Relaxed structures from a DFT study of N on O's site next to a vacancy of Al in Al2O3 (R-3c)

They can include metastable forms and reference structures, such as a clean host or a free molecule. Learned potentials proposed many of the starting structures, and made any amorphous part.

A periodic cell (Al75NO113, charge -1, net moment 1 μB), relaxed in r2SCAN:
189
Lattice="4.7594 10.9914 -4.332 7.1392 -9.6175 -4.332 -11.8986 -1.3739 -4.332" pbc="T T T"
O -0.723 -1.472 -11.939
O 1.65 0.108 -11.928
O -0.922 1.375 -11.925
Al 0.001 0.006 -11.074
Al -0.004 -2.745 -10.603
Al -2.39 1.369 -10.58
Al 2.382 1.371 -10.606
O -1.652 -5.381 -9.751
O 0.919 -4.119 -9.762
O -1.648 -2.852 -9.756
O 0.726 -1.26 -9.753
O -1.46 -0.006 -9.764
O 0.73 1.258 -9.762
O -1.659 2.869 -9.767
O 3.108 2.854 -9.763
O 0.918 4.126 -9.772
O -3.845 -4.105 -9.731
O 3.103 -2.85 -9.747
O -4.027 -1.262 -9.748
O 5.472 -1.264 -9.729
O 3.295 -0.004 -9.748
O -4.041 1.26 -9.743
O 5.478 1.262 -9.732
O -3.842 4.123 -9.748
O -1.653 5.392 -9.749
Al -4.746 -5.498 -8.901
Al -0.005 -5.505 -8.92
Al -2.379 -1.373 -8.905
Al 2.368 -1.362 -8.913
Al 7.128 -1.376 -8.892
Al -4.774 2.748 -8.902
Al 4.744 2.748 -8.9
Al -0.004 2.753 -8.93
Al -2.367 6.875 -8.901
Al -4.76 -8.235 -8.439
Al -2.378 -4.127 -8.433
Al 2.378 -4.131 -8.437
Al -4.764 -0.007 -8.407
Al 0.001 0.018 -8.413
Al 4.738 0.006 -8.4
Al 9.499 -0.001 -8.411
Al -2.393 4.13 -8.429
Al 2.379 4.129 -8.438
Al -4.745 8.259 -8.439
O -0.787 1.51 -7.659
O -0.917 -9.625 -7.581
O -3.11 -8.365 -7.596
O -5.496 -6.763 -7.58
O -0.721 -6.763 -7.581
O -3.291 -5.499 -7.584
O 1.464 -5.499 -7.586
O -5.462 -4.25 -7.575
O -0.73 -4.242 -7.591
O 4.024 -4.232 -7.583
O 1.632 -2.653 -7.602
O -3.083 -2.643 -7.574
O 6.401 -2.634 -7.571
O -5.59 -1.405 -7.56
O -0.922 -1.37 -7.592
O 8.589 -1.36 -7.575
O -3.103 -0.112 -7.582
O 1.662 -0.112 -7.555
O 6.399 -0.113 -7.574
O -5.476 1.493 -7.575
O 8.779 1.488 -7.571
O 6.205 2.731 -7.578
O -3.309 2.76 -7.585
O 1.426 2.787 -7.643
O -5.501 4.019 -7.592
O -0.75 4.038 -7.594
O 4.044 4.02 -7.634
O 8.779 4.008 -7.579
O -7.866 5.624 -7.592
O -3.115 5.616 -7.583
O 1.653 5.615 -7.587
O -5.68 6.888 -7.606
O -0.919 6.875 -7.571
O -3.104 8.138 -7.581
O 3.814 -1.36 -7.532
O 3.992 1.441 -7.542
Al -2.378 -6.876 -6.755
Al -0.029 -2.767 -6.751
Al -7.17 1.344 -6.772
Al -2.388 1.38 -6.754
Al -4.769 5.496 -6.755
Al -7.14 -6.872 -6.741
Al 2.392 -6.87 -6.739
Al -4.727 -2.764 -6.728
Al 4.754 -2.75 -6.727
Al 9.516 -2.739 -6.745
Al 7.125 1.364 -6.723
Al 0.005 5.507 -6.729
Al 4.748 5.48 -6.742
Al -2.376 9.619 -6.728
Al 2.285 1.48 -6.646
Al -4.758 -5.496 -6.261
Al 0.003 -5.509 -6.261
Al 4.78 -5.508 -6.261
Al 2.322 -1.454 -6.293
Al -2.37 -1.364 -6.25
Al -9.538 2.745 -6.292
Al -4.77 2.742 -6.258
Al 4.747 2.728 -6.255
Al -0.05 2.8 -6.299
Al -2.382 6.87 -6.251
Al 7.136 6.862 -6.262
Al 2.376 -9.618 -6.239
Al 7.116 -1.368 -6.237
Al -7.077 -1.34 -6.217
Al 2.388 6.845 -6.237
O 0.793 1.42 -5.615
O 0.677 -1.53 -5.472
O 3.134 2.654 -5.539
O 3.106 -8.137 -5.402
O 0.929 -6.877 -5.418
O 5.689 -6.891 -5.423
O -1.652 -5.606 -5.426
O 3.12 -5.62 -5.419
O 7.86 -5.608 -5.378
O -8.785 -4.018 -5.412
O -4.022 -4.016 -5.41
O 0.728 -4.027 -5.42
O 5.495 -4.01 -5.412
O -1.466 -2.751 -5.409
O 3.291 -2.777 -5.424
O -6.187 -2.742 -5.38
O -8.776 -1.496 -5.427
O -4.003 -1.485 -5.389
O 5.454 -1.463 -5.398
O -1.639 0.121 -5.42
O 5.663 1.345 -5.402
O -8.581 1.379 -5.406
O -3.828 1.375 -5.413
O -6.403 2.639 -5.411
O -1.671 2.651 -5.421
O -4.034 4.237 -5.419
O 0.717 4.249 -5.429
O 5.495 4.23 -5.432
O -1.463 5.505 -5.412
O 3.3 5.472 -5.417
O 0.727 6.774 -5.416
O 5.488 6.767 -5.428
O 3.115 8.365 -5.426
O 0.916 9.613 -5.407
O -6.365 0.115 -5.345
O 2.844 -0.104 -5.029
Al 0.093 0.1 -4.682
Al 4.741 -8.225 -4.551
Al -2.372 -4.125 -4.568
Al 2.382 -4.14 -4.578
Al -9.502 0.004 -4.61
Al -4.729 0.007 -4.552
Al 2.373 3.926 -4.562
Al -2.379 4.132 -4.572
Al 4.77 8.25 -4.595
Al 4.733 0.034 -4.43
Al 2.364 -6.881 -4.089
Al 4.791 -2.764 -4.089
Al -4.751 -2.743 -4.079
Al 0.01 -2.732 -4.097
Al -7.122 1.369 -4.101
Al -2.343 1.368 -4.105
Al 0.034 5.487 -4.08
Al 4.723 5.483 -4.103
N 1.934 -0.166 -3.912
O 1.651 -5.39 -3.253
O -0.914 -4.114 -3.251
O 3.843 -4.135 -3.254
O 1.672 -2.863 -3.261
O -0.639 1.23 -3.259
O 3.85 4.115 -3.257
O -3.097 -2.858 -3.246
O -5.469 -1.264 -3.216
O 4.159 -1.337 -3.176
O -0.65 -1.221 -3.231
O -3.27 0.003 -3.242
O 4.195 1.2 -3.158
O -5.47 1.263 -3.227
O -3.091 2.845 -3.247
O 1.621 2.981 -3.206
O -0.932 4.126 -3.247
O 1.647 5.447 -3.234
Al 0.062 2.754 -2.452
Al -2.378 -1.39 -2.415
Al 2.502 -1.396 -2.435
Al -0.115 0.008 -1.85
O 0.942 -1.329 -1.158
O -1.701 -0.108 -1.062
O 0.748 1.445 -1.124

A periodic cell (Al75NO113, charge -3, net moment 1 μB), relaxed in r2SCAN:
189
Lattice="4.7594 10.9914 -4.332 7.1392 -9.6175 -4.332 -11.8986 -1.3739 -4.332" pbc="T T T"
O -0.731 -1.497 -11.921
O 1.655 0.097 -11.941
O -0.927 1.378 -11.8
Al 0.02 -0.041 -11.082
Al -0.004 2.751 -10.831
Al 0.004 -2.755 -10.592
Al -2.407 1.335 -10.581
Al 2.427 1.373 -10.586
O 0.727 1.265 -9.868
O -1.654 2.863 -9.859
O 0.925 4.117 -9.858
O -1.606 -5.36 -9.768
O 0.932 -4.12 -9.755
O -1.646 -2.851 -9.75
O 0.73 -1.268 -9.769
O -3.848 4.127 -9.766
O -3.834 -4.11 -9.734
O 3.104 -2.847 -9.748
O -4.027 -1.265 -9.736
O 5.491 -1.257 -9.738
O -1.469 -0.011 -9.723
O 3.309 -0.007 -9.743
O -4.042 1.26 -9.742
O 5.492 1.266 -9.736
O 3.124 2.855 -9.727
O -1.658 5.404 -9.715
Al -4.768 -5.586 -8.856
Al 0.011 -5.491 -8.912
Al -2.361 -1.37 -8.883
Al 2.353 -1.363 -8.907
Al 7.144 -1.383 -8.893
Al -4.739 2.766 -8.905
Al 4.747 2.761 -8.887
Al -2.39 6.855 -8.88
Al -2.39 -4.122 -8.441
Al 2.39 -4.117 -8.433
Al -4.758 -0.002 -8.418
Al 4.761 -0.002 -8.417
Al 9.514 0.023 -8.424
Al -0.022 0.159 -8.435
Al 2.255 4.024 -8.434
Al -2.234 4.063 -8.43
Al -4.754 8.258 -8.445
O -0.916 -9.621 -7.563
O -0.719 -6.752 -7.591
O -3.289 -5.46 -7.579
O 1.455 -5.488 -7.589
O -5.496 -4.222 -7.563
O -0.726 -4.223 -7.59
O 4.016 -4.219 -7.575
O -3.109 -2.636 -7.573
O 1.647 -2.634 -7.589
O 6.419 -2.636 -7.565
O -5.684 -1.374 -7.575
O -0.923 -1.363 -7.584
O 3.838 -1.377 -7.58
O 8.603 -1.366 -7.579
O -3.13 -0.12 -7.564
O 1.651 -0.101 -7.61
O 6.412 -0.116 -7.574
O -5.489 1.484 -7.581
O 4.05 1.47 -7.568
O 8.783 1.48 -7.564
O -3.294 2.744 -7.606
O 6.219 2.747 -7.577
O -5.488 4.013 -7.589
O 4.022 4.003 -7.587
O 8.769 4.014 -7.605
O -7.864 5.606 -7.59
O -3.101 5.605 -7.583
O 1.641 5.601 -7.604
O -5.676 6.867 -7.595
O -0.92 6.894 -7.559
O -3.111 8.136 -7.577
O -3.114 -8.347 -7.481
O -5.491 -6.749 -7.451
O -0.785 1.418 -7.476
O 1.542 2.735 -7.475
O -0.761 4.091 -7.473
Al -0.01 -2.728 -6.758
Al -4.74 5.496 -6.758
Al 4.747 5.475 -6.758
Al -7.193 -6.867 -6.744
Al 2.383 -6.87 -6.747
Al -2.355 -6.822 -6.749
Al 4.76 -2.753 -6.732
Al 9.516 -2.752 -6.737
Al -4.762 -2.738 -6.734
Al -7.133 1.362 -6.736
Al -2.379 1.37 -6.715
Al 2.383 1.378 -6.719
Al 7.135 1.368 -6.738
Al -0.005 5.495 -6.712
Al -2.373 9.617 -6.736
Al -0.001 2.746 -6.461
Al 0.004 -5.487 -6.26
Al 4.761 -5.499 -6.276
Al -2.378 -1.372 -6.251
Al 2.372 -1.367 -6.265
Al -9.472 2.739 -6.285
Al 4.759 2.747 -6.255
Al -4.75 2.75 -6.263
Al 2.376 6.859 -6.26
Al 7.126 6.87 -6.26
Al 2.388 -9.602 -6.238
Al -4.781 -5.455 -6.23
Al -7.159 -1.377 -6.239
Al 7.148 -1.385 -6.239
Al -2.379 6.867 -6.249
O 5.569 -6.885 -5.542
N 7.902 -5.521 -5.528
O 3.107 -8.13 -5.411
O 0.916 -6.869 -5.422
O -1.643 -5.603 -5.431
O 3.087 -5.593 -5.433
O -8.791 -4.014 -5.419
O -4.033 -3.996 -5.401
O 0.726 -4.004 -5.422
O 5.465 -4.004 -5.386
O -1.465 -2.758 -5.414
O -6.225 -2.747 -5.403
O 3.289 -2.738 -5.415
O -8.799 -1.484 -5.413
O -4.037 -1.486 -5.406
O 0.716 -1.486 -5.43
O 5.488 -1.481 -5.409
O -6.406 0.104 -5.411
O -1.684 0.079 -5.371
O 3.121 0.098 -5.422
O -8.589 1.364 -5.393
O -3.854 1.369 -5.423
O 0.937 1.363 -5.421
O 5.687 1.368 -5.41
O -6.401 2.634 -5.417
O -1.663 2.625 -5.413
O 3.158 2.62 -5.381
O -4.026 4.244 -5.43
O 0.723 4.248 -5.412
O 5.499 4.232 -5.418
O -1.471 5.539 -5.368
O 3.302 5.481 -5.422
O 0.734 6.771 -5.415
O 5.48 6.752 -5.423
O 3.104 8.348 -5.416
O 0.918 9.618 -5.408
Al 4.874 -8.155 -4.563
Al -2.376 -4.149 -4.57
Al 2.374 -4.122 -4.581
Al -4.755 0.007 -4.562
Al -0.004 0.029 -4.592
Al 4.753 0.001 -4.564
Al -9.662 0.053 -4.57
Al -2.356 4.108 -4.587
Al 2.349 4.086 -4.59
Al 4.757 8.239 -4.58
Al 2.388 -6.884 -4.115
Al 4.766 -2.751 -4.093
Al -4.761 -2.746 -4.08
Al -0.008 -2.743 -4.101
Al -7.158 1.357 -4.091
Al -2.359 1.392 -4.08
Al 2.356 1.376 -4.088
Al -0.001 5.463 -4.077
Al 4.755 5.486 -4.102
O 1.642 -5.39 -3.263
O -0.923 -4.126 -3.253
O 3.823 -4.113 -3.253
O 1.643 -2.866 -3.255
O 1.468 -0.048 -3.299
O -0.727 1.24 -3.261
O -3.158 2.871 -3.303
O 1.678 2.853 -3.283
O -0.944 4.126 -3.257
O 1.671 5.404 -3.275
O -3.108 -2.857 -3.244
O -5.486 -1.26 -3.241
O -0.736 -1.282 -3.243
O 4.033 -1.272 -3.246
O -3.308 0.007 -3.236
O 4.032 1.249 -3.24
O -5.501 1.261 -3.249
O 3.864 4.12 -3.243
Al -2.38 -1.37 -2.401
Al 2.375 -1.373 -2.414
Al -0.015 2.723 -2.232
Al 0.001 -0.008 -1.952
O 0.762 1.399 -1.195
O 0.918 -1.4 -1.101
O -1.644 -0.113 -1.059
